Relaxed crystal structures

Rb2Zn3GeAs4 (C222), relaxed in r2SCAN+rVV10:
{"group": "C222", "cell": {"a": 5.768, "b": 14.592, "c": 5.761}, "sites": [["Rb", "4k", 0.25, 0.25, 0.2479], ["Zn", "2a", 0, 0, 0], ["Zn", "2b", 0, 0.5, 0], ["Zn", "2c", 0.5, 0, 0.5], ["Ge", "2d", 0, 0, 0.5], ["As", "8l", 0.2425, 0.1041, 0.7423]]}

RbZn3As3 (Pm-3n), relaxed in r2SCAN+rVV10:
{"group": "Pm-3n", "cell": {"a": 6.927}, "sites": [["Rb", "2a", 0, 0, 0], ["Zn", "6c", 0.25, 0, 0.5], ["As", "6d", 0.25, 0.5, 0]]}

RbZn3Sb3 (Pm-3n), relaxed in r2SCAN+rVV10:
{"group": "Pm-3n", "cell": {"a": 7.443}, "sites": [["Rb", "2a", 0, 0, 0], ["Zn", "6c", 0.25, 0, 0.5], ["Sb", "6d", 0.25, 0.5, 0]]}

RbZn2GaAs3 (P42/mmc), relaxed in r2SCAN+rVV10:
{"group": "P4_2/mmc", "cell": {"a": 7.066, "c": 6.756}, "sites": [["Rb", "2c", 0, 0.5, 0], ["Ga", "2e", 0, 0, 0.25], ["Zn", "4k", 0.2483, 0.5, 0.5], ["As", "4j", 0.2526, 0, 0], ["As", "2f", 0.5, 0.5, 0.25]]}

RbCd3As3 (Pm-3n), relaxed in r2SCAN+rVV10:
{"group": "Pm-3n", "cell": {"a": 7.446}, "sites": [["Rb", "2a", 0, 0, 0], ["Cd", "6c", 0.25, 0, 0.5], ["As", "6d", 0.25, 0.5, 0]]}

RbAl3Ge3 (Pm-3n), relaxed in r2SCAN+rVV10:
{"group": "Pm-3n", "cell": {"a": 7.098}, "sites": [["Rb", "2a", 0, 0, 0], ["Al", "6c", 0.25, 0, 0.5], ["Ge", "6d", 0.25, 0.5, 0]]}

RbZn2AlAs3 (P42/mmc), relaxed in r2SCAN+rVV10:
{"group": "P4_2/mmc", "cell": {"a": 7.193, "c": 6.492}, "sites": [["Rb", "2c", 0, 0.5, 0], ["Al", "2e", 0, 0, 0.25], ["Zn", "4k", 0.2416, 0.5, 0.5], ["As", "4j", 0.2555, 0, 0], ["As", "2f", 0.5, 0.5, 0.25]]}

RbZn2AlAs2Se (P42/mmc), relaxed in r2SCAN+rVV10:
{"group": "P4_2/mmc", "cell": {"a": 7.086, "c": 6.856}, "sites": [["Rb", "2c", 0, 0.5, 0], ["Al", "2e", 0, 0, 0.25], ["Zn", "4k", 0.2425, 0.5, 0.5], ["As", "4j", 0.2507, 0, 0], ["Se", "2f", 0.5, 0.5, 0.25]]}

Rb2Zn3Ga3As6 (R32), relaxed in r2SCAN+rVV10:
{"group": "R32", "cell": {"a": 9.89, "c": 12.089}, "sites": [["Rb", "6c", 0, 0, 0.2464], ["Zn", "9d", 0.7474, 0, 0], ["As", "9d", 0.2507, 0, 0], ["Ga", "9e", 0.2466, 0, 0.5], ["As", "9e", 0.7503, 0, 0.5]]}

RbAu4In4 (I4/m), relaxed in r2SCAN+rVV10:
{"group": "I4/m", "cell": {"a": 9.458, "c": 5.198}, "sites": [["Rb", "2b", 0, 0, 0.5], ["Au", "8h", 0.175, 0.3137, 0], ["In", "8h", 0.3808, 0.1128, 0]]}

RbAu4In4 (I4/m), relaxed in r2SCAN+rVV10:
{"group": "I4/m", "cell": {"a": 9.336, "c": 5.118}, "sites": [["Rb", "2b", 0, 0, 0.5], ["In", "8h", 0.149, 0.2771, 0], ["Au", "8h", 0.4015, 0.1224, 0]]}

Rb2Zn3Ga3As6 (R32), relaxed in PBEsol:
{"group": "R32", "cell": {"a": 9.896, "c": 12.109}, "sites": [["Rb", "6c", 0, 0, 0.2469], ["Zn", "9d", 0.7475, 0, 0], ["As", "9d", 0.2499, 0, 0], ["Ga", "9e", 0.2468, 0, 0.5], ["As", "9e", 0.7493, 0, 0.5]]}
